Relaxed point defects in WSr3O6 (R-3)

Each is one defect in a periodic cell, named by the atoms that it adds and removes. Nearby atoms may have rearranged, and its site needn't be the most stable one. Unless it was free, the lattice is the bulk crystal's, which may come from another functional.

La in place of one Sr atom (LaO96Sr47W16, charge +1), loosely relaxed in r2SCAN:
160
Lattice="9.8275 5.6739 7.6535 -9.8275 5.6739 7.6535 0 -11.3478 7.6535" pbc="T T T"
W -4.915 2.835 3.83
O -0.612 1.52 4.6
O -0.993 -1.279 4.658
O 1.602 -0.222 4.663
O -4.316 1.386 4.948
O 0.964 -4.438 4.96
O 3.372 3.052 4.957
Sr 2.469 -2.502 5.277
Sr -3.395 -0.887 5.28
Sr 0.951 3.38 5.313
W 0.008 -0.02 5.735
Sr -0.936 -3.383 6.171
Sr 3.396 0.882 6.184
Sr -2.458 2.506 6.189
O -3.356 -3.055 6.512
O 4.32 -1.389 6.514
O -0.959 4.438 6.513
O 0.604 -1.497 6.806
O -1.602 0.238 6.775
O 0.975 1.288 6.784
O -1.011 -7.064 8.548
O 1.586 -5.931 8.502
O -0.615 -4.232 8.477
O 3.919 1.55 8.486
O -5.909 1.555 8.492
O -3.305 2.62 8.486
O 6.522 2.622 8.49
O -5.531 4.339 8.488
O 4.294 4.333 8.487
O 0.929 -10.076 8.843
O -4.322 -4.292 8.776
O 3.35 -2.631 8.778
O -3.944 -1.602 8.776
O 5.875 -1.604 8.777
O -9.243 4.24 8.8
O 0.595 4.214 8.775
O -1.548 5.889 8.782
O 8.281 5.941 8.844
Sr 2.502 -8.178 9.105
Sr -3.411 -6.556 9.093
Sr 0.926 -2.308 9.11
Sr -2.452 0.342 9.1
Sr 7.374 0.342 9.111
Sr 1.524 1.946 9.108
Sr -8.304 1.956 9.118
Sr -3.975 6.21 9.111
Sr 5.828 6.2 9.099
W -0.001 -5.682 9.568
W -4.91 2.835 9.559
W 4.908 2.831 9.557
La -0.919 -9.062 10.025
Sr 3.402 -4.793 10.015
Sr -2.474 -3.185 10.015
Sr -5.839 -0.543 10.009
Sr 3.983 -0.546 10.008
Sr -1.521 3.718 10.013
Sr 8.29 3.713 10.011
Sr -7.358 5.33 10.019
Sr 2.454 5.328 10.012
O -3.3 -8.743 10.343
O 4.333 -7.055 10.347
O -0.965 -1.252 10.328
O -8.272 -0.214 10.346
O 1.549 -0.231 10.323
O -0.591 1.445 10.331
O 9.236 1.458 10.349
O -5.866 7.268 10.346
O 3.975 7.274 10.337
O 0.587 -7.255 10.636
O -1.604 -5.482 10.629
O 0.981 -4.443 10.645
O -4.294 1.335 10.625
O 5.528 1.335 10.625
O -6.519 3.056 10.63
O 3.303 3.051 10.626
O -3.922 4.117 10.629
O 5.9 4.12 10.629
W -0.001 -0.007 11.465
W -4.9 8.509 11.479
O -5.908 -4.129 12.321
O 3.924 -4.12 12.314
O -3.305 -3.059 12.314
O 6.528 -3.056 12.318
O -5.531 -1.343 12.317
O 4.298 -1.339 12.315
O -0.986 4.396 12.317
O 1.612 5.465 12.321
O -0.609 7.188 12.328
O -3.938 -7.272 12.593
O 5.893 -7.274 12.609
O -9.24 -1.457 12.61
O 0.59 -1.465 12.593
O -1.553 0.21 12.597
O 8.273 0.215 12.611
O 0.967 1.231 12.591
O -4.318 7.053 12.612
O 3.365 8.73 12.595
Sr -2.445 -5.328 12.941
Sr 7.373 -5.323 12.934
Sr -8.301 -3.712 12.931
Sr -3.984 0.536 12.934
Sr 5.84 0.543 12.927
Sr 2.46 3.18 12.932
Sr -3.387 4.781 12.936
Sr 0.933 9.047 12.941
Sr 1.535 -3.72 12.952
W -4.909 -2.84 13.385
W 4.915 -2.835 13.382
W 0.002 5.674 13.39
Sr -5.826 -6.212 13.838
Sr 3.99 -6.215 13.836
Sr -1.519 -1.952 13.841
Sr 8.299 -1.949 13.837
Sr -7.373 -0.351 13.838
Sr 2.449 -0.345 13.835
Sr -0.923 2.291 13.835
Sr 3.391 6.555 13.846
Sr -2.464 8.158 13.843
O -8.266 -5.875 14.212
O 1.562 -5.884 14.172
O -0.583 -4.218 14.17
O 9.241 -4.217 14.203
O -5.881 1.592 14.168
O 3.949 1.598 14.167
O -3.359 2.613 14.17
O 4.323 4.293 14.166
O -0.973 10.121 14.212
O -4.294 -4.344 14.455
O 5.536 -4.338 14.452
O -6.524 -2.631 14.453
O 3.312 -2.622 14.46
O -3.924 -1.561 14.458
O 5.907 -1.549 14.45
O 0.62 4.176 14.457
O -1.604 5.89 14.459
O 0.997 6.966 14.46
W 0.004 -5.671 15.307
W -4.914 2.831 15.3
W 4.913 2.838 15.295
W 0.007 11.339 15.299
O 1.613 -0.222 16.149
O -0.609 1.496 16.145
O -0.982 -1.286 16.15
O 0.971 -4.436 16.437
O -4.326 1.377 16.435
O 3.363 3.052 16.431
Sr 2.463 -2.496 16.764
Sr -3.38 -0.886 16.763
Sr 0.932 3.377 16.763
W 0.006 -0.001 17.217
Sr -0.921 -3.379 17.671
Sr 3.391 0.883 17.665
Sr -2.459 2.489 17.661
O -3.351 -3.055 17.999
O 4.345 -1.396 17.986
O -0.964 4.435 17.998
O 0.625 -1.5 18.296
O -1.601 0.216 18.29
O 0.997 1.284 18.288
W 0 5.672 19.126

One O vacancy (O35Sr18W6, charge +1, atomic moments summing to 0.4 μB), loosely relaxed in r2SCAN:
59
Lattice="4.9137 -8.5109 0 -4.9137 -8.5109 0 0 0 -11.4803" pbc="T T T"
O -0.989 -12.623 -10.659
O 1.621 -11.561 -10.628
O -0.608 -9.839 -10.64
O 3.366 -8.293 -10.354
O -3.945 -7.279 -10.356
O 0.592 -1.462 -10.377
Sr 0.932 -7.972 -10.023
Sr -2.442 -5.333 -10.015
Sr 1.522 -3.717 -10.008
W 0.01 -11.334 -9.586
Sr -0.932 -14.679 -9.236
Sr 3.404 -10.455 -9.109
Sr -2.471 -8.853 -9.119
O -0.957 -6.918 -8.772
O 1.568 -5.896 -8.772
O -0.584 -4.221 -8.782
O 0.595 -12.866 -8.519
O -1.605 -11.126 -8.523
O 1 -10.073 -8.495
W 0.008 -5.675 -7.662
O 3.94 -9.787 -6.756
O -3.331 -8.757 -6.776
O 0.596 -7.11 -6.497
O -1.561 -5.46 -6.524
O 0.956 -4.422 -6.517
Sr 0.94 -13.582 -6.231
Sr -2.389 -11.044 -6.245
Sr 1.521 -9.382 -6.201
W 0.057 -0.151 -5.606
Sr -1.512 -7.616 -5.305
Sr -0.938 -3.459 -5.251
Sr 2.378 -5.94 -5.213
O -0.952 -12.591 -4.975
O 1.56 -11.563 -4.986
O -0.586 -9.894 -4.981
O 3.336 -8.191 -4.756
O -4.006 -7.176 -4.773
O 0.67 -1.584 -4.602
W 0.004 -11.339 -3.833
O -1.005 -6.949 -2.997
O 1.601 -5.888 -2.96
O -0.613 -4.171 -2.952
O 0.599 -12.796 -2.712
O -1.545 -11.13 -2.709
O 0.977 -10.102 -2.72
Sr 2.456 -8.155 -2.362
Sr -3.4 -6.553 -2.386
Sr 0.944 -2.357 -2.257
W -0.021 -5.689 -1.887
Sr -1.515 -13.297 -1.476
Sr 2.442 -11.687 -1.457
Sr -0.936 -9.055 -1.474
O 3.941 -9.736 -1.152
O -3.368 -8.72 -1.157
O -0.591 -15.554 -1.135
O 0.605 -7.2 -0.854
O -1.627 -5.475 -0.845
O 0.984 -4.424 -0.811
W -4.912 -8.511 -0.016

One W vacancy (O36Sr18W5, charge -6), relaxed in r2SCAN:
59
Lattice="4.9137 -8.5109 0 -4.9137 -8.5109 0 0 0 -11.4803" pbc="T T T"
O -0.974 -12.645 -10.714
O 1.612 -11.54 -10.712
O -0.637 -9.854 -10.712
O 3.365 -8.304 -10.353
O -3.958 -7.273 -10.356
O 0.597 -1.446 -10.355
Sr 0.95 -8.007 -10.036
Sr -2.493 -5.327 -10.035
Sr 1.548 -3.686 -10.035
W 0.001 -11.347 -9.598
Sr -0.961 -14.66 -9.146
Sr 3.351 -10.526 -9.144
Sr -2.385 -8.859 -9.146
O -0.952 -6.898 -9.068
O 1.539 -5.888 -9.065
O -0.582 -4.236 -9.067
O 0.702 -12.787 -8.585
O -1.595 -11.236 -8.582
O 0.896 -10.023 -8.582
W 0.001 -5.674 -7.84
O -0.896 -14.766 -6.953
O -2.503 -8.862 -6.954
O 3.404 -10.428 -6.949
O 0.587 -7.133 -6.807
O -1.555 -5.457 -6.807
O 0.97 -4.437 -6.806
Sr 0.903 -13.605 -6.133
Sr -2.415 -10.995 -6.127
Sr 1.507 -9.434 -6.129
Sr -1.51 -7.588 -5.356
Sr 2.417 -6.025 -5.357
Sr -0.903 -3.415 -5.351
O -0.97 -12.583 -4.676
O 1.555 -11.564 -4.675
O -0.587 -9.888 -4.673
O 2.504 -8.16 -4.531
O -3.405 -6.593 -4.534
O 0.896 -2.255 -4.53
W -0.001 -11.347 -3.642
O -0.896 -6.999 -2.902
O 1.595 -5.786 -2.902
O -0.701 -4.234 -2.898
O 0.583 -12.785 -2.415
O -1.538 -11.133 -2.416
O 0.953 -10.124 -2.414
Sr 2.386 -8.163 -2.336
Sr -3.35 -6.496 -2.339
Sr 0.962 -2.362 -2.336
W 0 -5.675 -1.885
Sr -1.548 -13.336 -1.448
Sr 2.495 -11.694 -1.447
Sr -0.949 -9.014 -1.447
O -0.596 -15.575 -1.128
O 3.959 -9.749 -1.127
O -3.364 -8.717 -1.129
O 0.636 -7.167 -0.771
O -1.612 -5.482 -0.771
O 0.974 -4.377 -0.77
W 0 0 -0.001

One W vacancy (O36Sr18W5, charge -5, atomic moments summing to 0.8 μB), relaxed in r2SCAN:
59
Lattice="4.9137 -8.5109 0 -4.9137 -8.5109 0 0 0 -11.4803" pbc="T T T"
O -0.975 -12.642 -10.707
O 1.612 -11.542 -10.705
O -0.633 -9.853 -10.704
O 3.364 -8.302 -10.355
O -3.956 -7.273 -10.357
O 0.596 -1.447 -10.356
Sr 0.947 -8.001 -10.032
Sr -2.488 -5.327 -10.031
Sr 1.545 -3.69 -10.03
W 0.001 -11.347 -9.598
Sr -0.958 -14.668 -9.159
Sr 3.356 -10.518 -9.158
Sr -2.393 -8.856 -9.157
O -0.953 -6.897 -9.035
O 1.541 -5.887 -9.032
O -0.583 -4.233 -9.033
O 0.69 -12.795 -8.577
O -1.594 -11.221 -8.572
O 0.912 -10.03 -8.573
W 0.002 -5.673 -7.817
O -0.877 -14.834 -6.939
O 3.457 -10.381 -6.936
O -2.562 -8.843 -6.94
O 0.583 -7.133 -6.774
O -1.553 -5.45 -6.77
O 0.973 -4.441 -6.77
Sr 0.908 -13.598 -6.15
Sr -2.415 -11 -6.139
Sr 1.504 -9.433 -6.141
Sr -1.5 -7.591 -5.344
Sr 2.412 -6.021 -5.34
Sr -0.904 -3.418 -5.333
O -0.972 -12.58 -4.712
O 1.555 -11.57 -4.711
O -0.581 -9.889 -4.709
O 2.563 -8.179 -4.543
O -3.46 -6.646 -4.55
O 0.88 -2.192 -4.541
W 0 -11.348 -3.666
O -0.913 -6.99 -2.911
O 1.594 -5.8 -2.91
O -0.69 -4.226 -2.906
O -1.54 -11.134 -2.451
O 0.584 -12.788 -2.45
O 0.953 -10.124 -2.447
Sr 2.393 -8.165 -2.326
Sr -3.357 -6.504 -2.324
Sr 0.958 -2.354 -2.327
W -0.001 -5.674 -1.885
Sr -1.545 -13.331 -1.453
Sr 2.489 -11.694 -1.451
Sr -0.947 -9.02 -1.452
O -0.595 -15.574 -1.128
O 3.957 -9.749 -1.127
O -3.364 -8.72 -1.129
O 0.633 -7.168 -0.779
O -1.613 -5.478 -0.778
O 0.975 -4.379 -0.777
W 0 0 -0.002

One interstitial O atom (O37Sr18W6, charge -2), loosely relaxed in r2SCAN:
61
Lattice="4.9137 -8.5109 0 -4.9137 -8.5109 0 0 0 -11.4803" pbc="T T T"
O 0.657 -1.564 -10.828
O 1.759 -11.66 -10.613
O -0.533 -9.943 -10.607
O -0.954 -12.654 -10.539
O 3.423 -8.346 -10.354
O -3.928 -7.37 -10.362
Sr 0.978 -8.059 -9.953
Sr -2.406 -5.455 -10.018
Sr 1.555 -3.779 -9.863
W 0.174 -11.403 -9.513
Sr -0.885 -14.781 -9.103
Sr -2.552 -9.046 -9.077
Sr 3.731 -10.504 -9.017
O -0.626 -4.433 -8.782
O -0.95 -7.093 -8.674
O 1.574 -6 -8.662
O 1.27 -10.1 -8.552
O 0.767 -12.999 -8.532
O 1.033 -2.233 -8.257
O -1.138 -11.124 -8.229
W -0.043 -5.774 -7.587
O -0.698 -15.462 -6.764
O 3.817 -9.708 -6.669
O -3.372 -8.545 -6.686
O -1.605 -5.489 -6.461
O 0.522 -7.209 -6.387
O 0.885 -4.549 -6.417
Sr -2.643 -10.99 -6.294
Sr 0.881 -13.624 -6.177
Sr 1.444 -9.424 -6.206
W 4.851 -8.452 -5.671
Sr -0.957 -3.357 -5.281
Sr -1.606 -7.628 -5.211
Sr 2.41 -6.009 -5.246
O -1.022 -12.563 -4.912
O 1.503 -11.558 -4.91
O -0.669 -9.888 -4.938
O 3.239 -8.208 -4.587
O -4.026 -7.112 -4.585
O 0.559 -1.444 -4.607
W -0.088 -11.311 -3.81
O -0.654 -4.138 -2.96
O -0.993 -6.938 -2.94
O 1.577 -5.818 -2.929
O 0.885 -10.048 -2.68
O 0.521 -12.727 -2.619
O -1.611 -11.091 -2.632
Sr 2.374 -8.097 -2.357
Sr -3.429 -6.448 -2.371
Sr 0.888 -2.269 -2.305
W -0.029 -5.63 -1.864
Sr -1.554 -13.239 -1.373
Sr 2.412 -11.625 -1.448
Sr -0.975 -9.017 -1.396
O 3.857 -9.646 -1.285
O -3.386 -8.598 -1.31
O -0.63 -15.491 -1.156
O 0.565 -7.135 -0.767
O -1.656 -5.412 -0.847
O 0.942 -4.376 -0.785
W 4.907 -8.507 -0.095

One interstitial O atom (O37Sr18W6, charge -1, atomic moments summing to 0.8 μB), loosely relaxed in r2SCAN:
61
Lattice="4.9137 -8.5109 0 -4.9137 -8.5109 0 0 0 -11.4803" pbc="T T T"
O 0.635 -1.549 -10.691
O -1.003 -12.666 -10.573
O 1.65 -11.64 -10.644
O -0.592 -9.908 -10.608
O 3.391 -8.344 -10.351
O -3.95 -7.35 -10.339
Sr 0.94 -8.033 -9.968
Sr -2.446 -5.421 -10.01
Sr 1.53 -3.74 -9.855
W 0.071 -11.395 -9.546
Sr -0.921 -14.776 -9.097
Sr 3.536 -10.516 -9.104
Sr -2.562 -8.958 -9.038
O -0.638 -4.396 -8.789
O -0.973 -7.051 -8.695
O 1.555 -5.968 -8.712
O 0.684 -12.942 -8.514
O 1.115 -10.122 -8.516
O -1.421 -11.167 -8.381
O 0.825 -2.127 -8.076
W -0.032 -5.754 -7.603
O -0.642 -15.48 -6.761
O 3.934 -9.747 -6.774
O -3.288 -8.548 -6.658
O -1.571 -5.478 -6.457
O 0.936 -4.534 -6.457
O 0.558 -7.199 -6.435
Sr 0.917 -13.619 -6.179
Sr -2.536 -10.99 -6.198
Sr 1.525 -9.418 -6.198
W 0.007 -16.957 -5.66
Sr 2.437 -6.02 -5.256
Sr -0.918 -3.355 -5.289
Sr -1.53 -7.611 -5.194
O -0.604 -9.886 -4.954
O -0.984 -12.571 -4.928
O 1.546 -11.563 -4.916
O 3.261 -8.281 -4.645
O -4.006 -7.144 -4.568
O 0.596 -1.455 -4.614
W -0.04 -11.321 -3.812
O -0.619 -4.15 -2.952
O -0.993 -6.942 -2.92
O 1.592 -5.839 -2.937
O -1.585 -11.1 -2.666
O 0.918 -10.066 -2.678
O 0.551 -12.75 -2.641
Sr 2.411 -8.119 -2.37
Sr -3.4 -6.473 -2.332
Sr 0.911 -2.28 -2.297
W -0.006 -5.642 -1.853
Sr 2.435 -11.649 -1.462
Sr -1.543 -13.262 -1.403
Sr -0.961 -9.03 -1.414
O 3.882 -9.676 -1.241
O -3.381 -8.634 -1.248
O -0.616 -15.516 -1.143
O 0.594 -7.156 -0.786
O -1.629 -5.418 -0.823
O 0.972 -4.392 -0.765
W 4.902 -8.511 -0.066

One interstitial W atom (O36Sr18W7, charge +6), loosely relaxed in r2SCAN:
61
Lattice="4.9137 -8.5109 0 -4.9137 -8.5109 0 0 0 -11.4803" pbc="T T T"
O 1.486 -11.61 -10.894
O -1.074 -12.669 -10.652
O -0.933 -9.971 -10.604
O 3.323 -8.064 -10.406
Sr 1.498 -3.778 -10.37
O -3.989 -7.279 -10.281
Sr 0.866 -7.79 -10.132
Sr -2.512 -5.327 -10.132
W 0.043 -11.394 -9.836
Sr 3.096 -10.313 -9.606
O 0.544 -1.585 -9.453
Sr -2.345 -8.741 -9.051
Sr -0.989 -14.663 -9.03
O -0.978 -6.671 -8.855
O 1.501 -5.716 -8.826
O 0.825 -10.018 -8.733
O -0.454 -3.837 -8.711
O 0.495 -12.687 -8.547
O -2.454 -11.143 -8.091
W 0.658 -2.406 -7.804
W -0.007 -5.629 -7.682
O -0.464 -15.678 -6.857
O -3.518 -9.265 -6.856
O -0.877 -1.63 -6.946
O 0.688 -6.944 -6.596
O -1.501 -5.412 -6.554
O 0.846 -4.01 -6.614
Sr 1.533 -9.496 -6.417
Sr 0.97 -13.593 -6.283
W -4.892 -8.478 -5.59
Sr -2.34 -10.965 -5.415
Sr 2.561 -5.965 -5.352
Sr -1.285 -7.581 -5.231
Sr -1.005 -3.452 -5.091
O 1.611 -11.545 -5.031
O -0.787 -12.672 -4.885
O -0.343 -9.817 -4.916
O 3.255 -8.348 -4.834
O -3.782 -7.309 -4.745
O 0.465 -1.463 -4.497
W 0.204 -11.359 -3.792
O 1.612 -6.004 -3.137
O -0.975 -7.023 -2.989
O -0.565 -4.232 -2.958
O -1.536 -11.106 -2.881
O 0.738 -12.81 -2.681
O 1.054 -10.197 -2.571
Sr 2.401 -8.222 -2.485
Sr -3.257 -6.549 -2.389
Sr 0.955 -2.301 -2.239
W 0.075 -5.758 -1.977
Sr -1.468 -13.306 -1.678
Sr 2.63 -11.76 -1.55
Sr -0.922 -9.118 -1.477
O -0.574 -15.6 -1.338
O 1.134 -4.465 -1.031
O -3.372 -8.742 -0.938
O 0.7 -7.254 -0.937
O -1.485 -5.513 -0.816
O 4.099 -9.912 -0.605
W -0.06 -16.773 -0.075

One interstitial W atom (O36Sr18W7, charge +5, atomic moments summing to 0.9 μB), loosely relaxed in r2SCAN:
61
Lattice="4.9137 -8.5109 0 -4.9137 -8.5109 0 0 0 -11.4803" pbc="T T T"
O 1.486 -11.616 -10.896
O -1.081 -12.657 -10.648
O -0.892 -9.95 -10.614
O 3.324 -8.068 -10.384
Sr 1.482 -3.743 -10.364
O -3.975 -7.221 -10.28
Sr 0.862 -7.798 -10.115
Sr -2.468 -5.309 -10.094
W 0.045 -11.389 -9.833
Sr 3.113 -10.324 -9.617
O 0.543 -1.462 -9.572
Sr -2.365 -8.746 -9.051
Sr -0.989 -14.657 -9.019
O -0.961 -6.674 -8.842
O 1.504 -5.738 -8.831
O 0.833 -10.028 -8.717
O -0.459 -3.854 -8.726
O 0.498 -12.686 -8.543
O -2.492 -11.164 -8.173
W 0.605 -2.401 -7.848
W 0.032 -5.638 -7.642
O -0.889 -1.599 -6.975
O -0.51 -15.611 -6.805
O -3.491 -9.125 -6.841
O 0.693 -6.989 -6.573
O -1.508 -5.438 -6.551
O 0.854 -4.1 -6.603
Sr 1.554 -9.488 -6.393
Sr 0.974 -13.588 -6.275
Sr -2.369 -10.987 -5.551
W -4.849 -8.457 -5.602
Sr -1.328 -7.607 -5.251
Sr 2.56 -5.993 -5.325
Sr -0.99 -3.447 -5.118
O 1.61 -11.552 -5.015
O -0.805 -12.67 -4.894
O -0.371 -9.84 -4.935
O 3.276 -8.376 -4.82
O -3.791 -7.274 -4.706
O 0.482 -1.465 -4.515
W 0.167 -11.362 -3.805
O 1.64 -6.026 -3.099
O -0.976 -7.02 -3.002
O -0.564 -4.248 -2.977
O -1.548 -11.115 -2.868
O 0.714 -12.819 -2.684
O 1.042 -10.195 -2.59
Sr 2.447 -8.25 -2.449
Sr -3.258 -6.555 -2.348
Sr 0.949 -2.297 -2.258
W 0.081 -5.767 -1.98
Sr -1.47 -13.321 -1.651
Sr 2.615 -11.77 -1.571
Sr -0.915 -9.12 -1.481
O -0.547 -15.617 -1.272
O 1.121 -4.458 -1.034
O -3.357 -8.771 -0.91
O 0.69 -7.263 -0.93
O -1.48 -5.513 -0.814
O 4.061 -9.893 -0.658
W -0.032 -16.807 -0.008

O in place of one Sr atom (O37Sr17W6, charge +2, atomic moments summing to 1.7 μB), loosely relaxed in r2SCAN:
60
Lattice="4.9137 -8.5109 0 -4.9137 -8.5109 0 0 0 -11.4803" pbc="T T T"
O -1.004 -12.151 -10.919
O 1.65 -11.499 -10.636
O -3.588 -7.328 -10.599
O -0.408 -9.535 -10.471
O 0.697 -1.37 -10.34
Sr 1.115 -7.597 -10.006
Sr -2.457 -5.284 -9.991
Sr 1.593 -3.713 -9.936
O 3.67 -7.904 -9.793
W 0.018 -11.365 -9.62
Sr 3.434 -10.418 -9.181
Sr -2.368 -8.763 -9.003
O -0.517 -15.746 -8.759
O -0.922 -6.815 -8.803
O 0.951 -9.809 -8.69
O -0.618 -4.122 -8.733
O 0.634 -12.717 -8.561
O 1.536 -5.708 -8.589
O -1.544 -11.063 -8.523
O 3.767 -7.243 -7.571
W -0.049 -5.596 -7.607
O -3.439 -8.799 -6.755
O 3.915 -9.88 -6.739
O 0.491 -7.09 -6.469
O -1.703 -5.465 -6.522
Sr 0.786 -13.649 -6.357
O 0.818 -4.378 -6.359
Sr -2.446 -11.1 -6.255
Sr 1.435 -9.366 -6.284
W 0.002 -0.282 -5.568
Sr -1.558 -7.609 -5.278
Sr 2.296 -5.962 -5.242
Sr -1.095 -3.513 -5.191
O 1.436 -11.593 -5.118
O -1.016 -12.631 -4.987
O -0.66 -9.912 -5.003
O 3.247 -8.227 -4.842
O -4.14 -7.2 -4.841
O 0.55 -1.584 -4.463
W -0.03 -11.364 -3.889
O -1.002 -7.017 -2.956
O 1.602 -5.887 -2.958
O -0.629 -4.212 -2.908
O 1.002 -10.13 -2.798
O 0.601 -12.801 -2.745
O -1.552 -11.155 -2.719
Sr -3.366 -6.502 -2.479
Sr 2.5 -8.188 -2.399
Sr 0.958 -2.518 -2.212
W -0.017 -5.744 -1.859
Sr -1.503 -13.35 -1.492
Sr 2.423 -11.688 -1.44
Sr -0.831 -9.113 -1.448
O -3.327 -8.812 -1.382
O -0.539 -15.599 -1.085
O 0.682 -7.255 -0.883
O 3.876 -9.683 -0.849
O -1.614 -5.508 -0.834
O 0.992 -4.517 -0.732
W -4.598 -8.484 -0.117

O in place of one Sr atom (O37Sr17W6, charge +4), loosely relaxed in r2SCAN:
60
Lattice="4.9137 -8.5109 0 -4.9137 -8.5109 0 0 0 -11.4803" pbc="T T T"
O -0.954 -11.342 -11.053
O -0.681 -9.895 -10.766
O 1.658 -11.518 -10.555
O -3.771 -7.307 -10.374
O 0.728 -1.419 -10.363
O 3.468 -8.055 -10.072
Sr 0.964 -7.883 -10.08
Sr -2.414 -5.353 -10.04
Sr 1.664 -3.708 -9.953
W 0.225 -11.292 -9.348
Sr 3.595 -10.427 -9.11
O 3.815 -6.995 -9.077
Sr -2.471 -8.814 -8.993
O -0.895 -6.917 -8.786
O 1.727 -5.921 -8.754
O -0.439 -4.293 -8.824
O 0.628 -12.85 -8.555
O -1.467 -11.108 -8.503
O 1.093 -9.94 -8.482
O 2.751 -6.872 -8.172
W -0.139 -5.674 -7.536
O 3.981 -9.829 -6.692
O -3.392 -8.827 -6.713
O 0.564 -7.107 -6.52
O -1.664 -5.484 -6.54
O 0.868 -4.449 -6.479
Sr 0.799 -13.675 -6.293
Sr -2.395 -11.123 -6.212
Sr 1.55 -9.385 -6.115
W 0.084 -0.303 -5.475
Sr -1.519 -7.699 -5.262
O 1.509 -11.669 -5.096
Sr 2.295 -5.94 -5.126
Sr -1.013 -3.518 -5.107
O -0.969 -12.67 -5.001
O -0.603 -9.943 -5.012
O 3.352 -8.166 -4.79
O -4.02 -7.217 -4.821
O 0.615 -1.625 -4.392
W 0.014 -11.403 -3.873
O -0.944 -6.905 -3.039
O 1.668 -5.859 -2.866
O -1.545 -11.18 -2.776
O 1.042 -10.13 -2.847
O -0.567 -4.144 -2.84
O 0.618 -12.789 -2.694
Sr -3.348 -6.488 -2.474
Sr 2.523 -8.153 -2.326
Sr 0.97 -2.445 -2.066
W 0.012 -5.707 -1.831
Sr -0.888 -9.061 -1.663
Sr -1.468 -13.287 -1.441
Sr 2.443 -11.655 -1.417
O -3.331 -8.707 -1.262
O -0.498 -15.525 -1.09
O 0.603 -7.28 -0.876
O 3.857 -9.639 -0.809
O -1.606 -5.499 -0.837
O 1.044 -4.518 -0.677
W -4.676 -8.414 -0.046

O in place of one Sr atom (O37Sr17W6, charge -2), loosely relaxed in r2SCAN:
60
Lattice="4.9137 -8.5109 0 -4.9137 -8.5109 0 0 0 -11.4803" pbc="T T T"
O -1.037 -12.109 -10.933
O 1.603 -11.564 -10.639
O -0.582 -9.596 -10.552
O 3.38 -8.401 -10.492
O -3.821 -7.374 -10.54
O 0.624 -1.522 -10.371
Sr 1.066 -7.762 -10.022
Sr -2.545 -5.358 -10.002
Sr 1.62 -3.783 -9.961
W -0.008 -11.155 -9.646
Sr 3.375 -10.458 -9.131
Sr -2.493 -8.828 -9.094
O 0.302 -13.203 -8.77
O -1.024 -6.888 -8.781
O -0.633 -4.213 -8.75
O 1.059 -9.729 -8.653
O 1.483 -5.829 -8.667
O -1.531 -11.088 -8.476
O 1.039 -12.05 -8.127
W -0.064 -5.677 -7.636
O 3.881 -9.912 -6.793
O -3.351 -8.816 -6.801
O -0.701 -15.665 -6.734
O 0.496 -7.179 -6.495
O -1.665 -5.503 -6.494
O 0.869 -4.472 -6.414
Sr 0.79 -13.76 -6.332
Sr 1.444 -9.481 -6.29
Sr -2.521 -11.072 -6.163
W 4.839 -8.589 -5.739
Sr -1.587 -7.684 -5.287
Sr 2.388 -6.12 -5.335
Sr -1.022 -3.437 -5.262
O -1.013 -12.682 -4.977
O 1.483 -11.659 -4.994
O -0.63 -9.973 -4.976
O 3.223 -8.432 -4.655
O -3.969 -7.319 -4.658
O 0.581 -1.608 -4.655
W -0.029 -11.44 -3.848
O -1.012 -7.043 -2.98
O 1.583 -5.943 -2.997
O -0.65 -4.258 -2.962
O 0.572 -12.882 -2.703
O -1.583 -11.233 -2.726
O 0.931 -10.204 -2.705
Sr 2.459 -8.264 -2.362
Sr -3.399 -6.653 -2.372
Sr 0.914 -2.387 -2.371
W -0.017 -5.76 -1.909
Sr -1.528 -13.378 -1.451
Sr 2.441 -11.752 -1.461
Sr -0.961 -9.168 -1.43
O -3.366 -8.843 -1.267
O -0.59 -15.639 -1.218
O 3.956 -9.852 -1.205
O 0.607 -7.278 -0.895
O -1.621 -5.527 -0.826
O 0.982 -4.527 -0.789
W 0.01 -0.042 -0.015

O in place of one Sr atom (O37Sr17W6, charge -4), relaxed in r2SCAN:
60
Lattice="4.9137 -8.5109 0 -4.9137 -8.5109 0 0 0 -11.4803" pbc="T T T"
O -0.766 -11.857 -10.986
O 2.571 -5.815 -10.812
O 1.838 -11.433 -10.6
O -3.736 -7.363 -10.568
O 3.52 -8.521 -10.493
O -0.39 -9.386 -10.403
O 0.802 -1.54 -10.427
Sr 1.349 -7.551 -9.962
Sr -2.54 -5.296 -9.969
Sr 1.85 -3.941 -9.862
W 0.178 -11.089 -9.584
Sr 3.582 -10.446 -9.093
Sr -2.37 -8.804 -9.117
O -0.979 -6.814 -8.702
O -0.555 -4.215 -8.7
O 0.692 -12.626 -8.568
O 1.258 -9.876 -8.495
O -1.428 -10.998 -8.443
O 1.593 -5.816 -8.193
W -0.088 -5.639 -7.503
O -3.384 -8.747 -6.816
O -0.711 -15.588 -6.712
O 3.861 -9.841 -6.745
Sr 0.761 -13.649 -6.384
O -1.716 -5.439 -6.394
O 0.397 -7.161 -6.314
Sr -2.542 -11.024 -6.191
Sr 1.433 -9.392 -6.175
O 0.776 -4.375 -6.228
W 4.832 -8.515 -5.714
Sr 2.351 -6.058 -5.305
Sr -1.647 -7.668 -5.204
Sr -1.09 -3.348 -5.185
O 1.413 -11.611 -5.061
O -1.052 -12.639 -4.982
O -0.693 -9.946 -4.939
O 3.216 -8.367 -4.608
O -4.006 -7.258 -4.63
O 0.597 -1.528 -4.649
W -0.066 -11.431 -3.809
O -1.043 -7.02 -2.973
O 1.567 -5.927 -2.966
O -0.746 -4.249 -3.004
O 0.597 -12.852 -2.726
O -1.561 -11.233 -2.673
O 0.952 -10.173 -2.723
Sr 0.936 -2.41 -2.401
Sr 2.464 -8.199 -2.274
Sr -3.352 -6.619 -2.341
W -0.035 -5.722 -1.876
Sr 2.473 -11.717 -1.443
O -0.479 -15.71 -1.262
O 4.019 -9.853 -1.256
Sr -0.896 -9.216 -1.272
O -3.267 -8.88 -1.306
Sr -1.543 -13.465 -1.235
O 0.53 -7.23 -0.875
O 0.838 -4.388 -0.889
O -1.676 -5.49 -0.803
W -4.795 -8.589 -0.042
